Relaxed point defects in AuCu6Ga3Al4O14 (R3)

Each is one defect in a periodic cell, named by the atoms that it adds and removes. Nearby atoms may have rearranged, and its site needn't be the most stable one. Unless it was free, the lattice is the bulk crystal's, which may come from another functional.

N in place of one O atom (Al32Au8Cu48Ga24NO111, charge -1), loosely relaxed in r2SCAN:
224
Lattice="-7.6747 4.431 11.4922 -7.6747 -4.431 -11.4922 0 -8.862 11.4922" pbc="T T T"
N -7.676 -4.431 -9.543
O -7.096 -6.14 -7.578
O -9.446 -4.079 -7.578
O -6.486 -3.075 -7.578
Cu -7.101 -6.042 -5.73
Cu -9.359 -4.124 -5.73
Cu -6.569 -3.128 -5.73
O -7.089 -5.967 -3.859
O -9.299 -4.172 -3.858
O -6.64 -3.155 -3.859
O -7.676 -8.861 -3.773
O -11.512 -2.217 -3.773
O -3.84 -2.216 -3.773
Al -5.483 -6.328 -2.924
Al -10.415 -5.382 -2.924
Al -7.676 -4.431 -2.883
Al -7.129 -1.584 -2.924
Ga -8.23 -7.242 -2.824
Ga -4.965 -3.505 -2.824
Ga -9.834 -2.546 -2.824
O -7.111 -10.524 -1.859
O -9.397 -8.519 -1.858
O -6.52 -7.543 -1.854
O -8.803 -5.628 -1.894
O -6.076 -4.809 -1.894
O -10.949 -3.876 -1.854
O -3.275 -3.878 -1.858
O -8.148 -2.857 -1.894
O -13.235 -1.874 -1.859
O -5.559 -1.874 -1.854
O -10.355 -0.897 -1.858
O -2.682 -0.896 -1.86
Cu -7.099 -10.449 0.013
Cu -9.334 -8.557 0.014
Cu -6.583 -7.576 0.016
Cu -8.768 -5.658 -0.011
Cu -6.068 -4.763 -0.011
Cu -10.946 -3.806 0.016
Cu -3.274 -3.805 0.014
Cu -8.192 -2.872 -0.011
Cu -13.176 -1.922 0.013
Cu -5.499 -1.913 0.016
Cu -10.42 -0.933 0.014
Cu -2.753 -0.923 0.013
O -7.063 -10.356 1.879
O -9.301 -8.599 1.885
O -6.638 -7.575 1.886
O -8.75 -5.671 1.867
O -6.066 -4.742 1.867
O -10.918 -3.759 1.886
O -3.255 -3.754 1.885
O -8.212 -2.881 1.867
O -13.114 -2 1.879
O -5.473 -1.96 1.887
O -10.473 -0.941 1.885
O -2.852 -0.938 1.879
O -11.511 -6.649 1.971
O -3.838 -6.643 1.971
O -7.68 -0.002 1.971
Al -5.48 -10.757 2.832
Al -10.413 -9.822 2.823
Al -7.129 -6.013 2.823
Al -9.32 -4.114 2.823
Al -1.64 -4.106 2.823
Al -14.252 -3.171 2.832
Al -6.58 -3.167 2.823
Al -10.976 0.634 2.823
Al -3.296 0.633 2.832
Ga -8.219 -11.71 2.869
Al -7.673 -8.869 2.864
Ga -4.962 -7.933 2.923
Ga -9.831 -6.98 2.923
Ga -12.065 -5.031 2.923
Ga -4.391 -5.023 2.923
Al -11.521 -2.215 2.864
Al -3.834 -2.209 2.864
Ga -8.806 -1.291 2.923
Ga -1.102 -1.263 2.869
Ga -13.708 -0.322 2.869
Ga -6.001 -0.331 2.923
O -7.676 -4.431 3.73
O -8.795 -10.077 3.835
O -2.227 -2.578 3.835
O -12.006 -0.639 3.836
O -6.07 -9.222 3.859
O -10.945 -8.309 3.89
O -3.267 -8.299 3.894
O -8.146 -7.29 3.853
O -13.229 -6.315 3.894
O -5.556 -6.3 3.892
O -10.353 -5.333 3.892
O -2.683 -5.324 3.89
O -12.628 -3.427 3.859
O -4.965 -3.41 3.852
O -9.916 -2.595 3.852
O -7.118 -1.662 3.892
O -4.331 -0.645 3.859
O -9.4 0.339 3.89
O -6.531 1.32 3.894
Cu -8.764 -10.106 5.722
Cu -6.064 -9.189 5.737
Cu -8.19 -7.306 5.733
Au -7.676 -4.431 5.725
Cu -12.603 -3.448 5.737
Cu -4.929 -3.439 5.733
Cu -9.909 -2.548 5.733
Cu -2.218 -2.536 5.722
Cu -12.047 -0.652 5.722
Cu -4.361 -0.656 5.737
Cu -10.943 -8.239 5.758
Cu -3.27 -8.232 5.762
Cu -13.17 -6.346 5.762
Cu -5.496 -6.34 5.76
Cu -10.42 -5.365 5.76
Cu -2.745 -5.357 5.758
Cu -7.113 -1.589 5.76
Cu -9.339 0.302 5.758
Cu -6.588 1.284 5.762
O -8.751 -10.103 7.609
O -6.064 -9.174 7.616
O -10.924 -8.183 7.629
O -3.251 -8.182 7.634
O -8.209 -7.31 7.612
O -13.137 -6.388 7.634
O -5.463 -6.387 7.632
O -10.476 -5.37 7.632
O -2.803 -5.368 7.629
O -12.59 -3.456 7.617
O -4.916 -3.453 7.613
O -9.903 -2.53 7.612
O -2.227 -2.527 7.609
O -7.089 -1.537 7.632
O -12.05 -0.665 7.609
O -4.375 -0.663 7.616
O -9.301 0.257 7.629
O -6.64 1.276 7.634
O -7.676 -4.431 7.719
Al -9.319 -8.544 8.565
Al -1.636 -8.544 8.568
Al -14.258 -7.605 8.568
Al -6.577 -7.598 8.569
Al -11.513 -6.648 8.609
Al -3.837 -6.646 8.609
Al -10.969 -3.8 8.569
Al -3.293 -3.798 8.565
Al -5.483 -1.896 8.57
Al -10.416 -0.952 8.565
Al -7.678 0 8.609
Al -7.134 2.856 8.568
Ga -12.067 -9.458 8.669
Ga -4.391 -9.458 8.673
Ga -8.802 -5.722 8.67
Ga -1.127 -5.721 8.669
Ga -13.672 -4.763 8.673
Ga -5.995 -4.761 8.67
Ga -8.231 -2.81 8.67
Ga -4.965 0.927 8.673
Ga -9.834 1.885 8.669
O -7.677 -8.863 9.472
O -11.513 -2.215 9.472
O -3.838 -2.216 9.472
O -12.639 -7.842 9.594
O -4.965 -7.841 9.599
O -9.914 -7.026 9.599
O -2.24 -7.024 9.594
O -7.111 -6.091 9.637
O -11.984 -5.075 9.6
O -4.31 -5.072 9.599
O -9.396 -4.091 9.637
O -6.521 -3.112 9.637
O -8.804 -1.196 9.599
O -6.079 -0.378 9.599
O -8.148 1.572 9.594
Au -7.678 -8.863 11.471
Cu -12.606 -7.862 11.479
Cu -4.933 -7.872 11.484
Cu -9.903 -6.98 11.482
Cu -2.24 -6.985 11.479
Cu -7.11 -6.021 11.507
Cu -12.027 -5.086 11.484
Cu -4.354 -5.085 11.482
Cu -9.335 -4.126 11.507
Cu -6.582 -3.147 11.507
Au -11.514 -2.213 11.471
Au -3.836 -2.217 11.471
Cu -8.77 -1.228 11.482
Cu -6.068 -0.336 11.484
Cu -8.182 1.554 11.479
O -12.553 -7.856 13.352
O -4.929 -7.883 13.364
O -9.893 -6.956 13.36
O -2.273 -6.942 13.352
O -7.091 -5.966 13.377
O -12.039 -5.084 13.363
O -4.381 -5.089 13.36
O -9.298 -4.171 13.377
O -6.64 -3.157 13.377
O -8.754 -1.249 13.36
O -6.06 -0.326 13.363
O -8.204 1.504 13.352
Al -5.487 -6.328 14.315
Al -10.413 -5.379 14.315
Al -7.128 -1.587 14.315
Ga -8.234 -7.243 14.416
Al -7.676 -4.431 14.354
Ga -4.962 -3.508 14.416
Ga -9.832 -2.543 14.416
O -11.497 -6.636 15.225
O -3.856 -6.638 15.225
O -7.674 -0.02 15.225
O -8.801 -5.624 15.343
O -6.081 -4.809 15.343
O -8.146 -2.861 15.343
Au -11.505 -6.642 17.218
Au -3.848 -6.642 17.218
Cu -8.772 -5.658 17.223
Cu -6.066 -4.766 17.223
Cu -8.191 -2.868 17.223
Au -7.676 -0.011 17.218
O -8.758 -5.677 19.098
O -6.056 -4.746 19.098
O -8.213 -2.871 19.098
O -7.676 -4.431 20.948
Au -7.676 -4.431 22.977
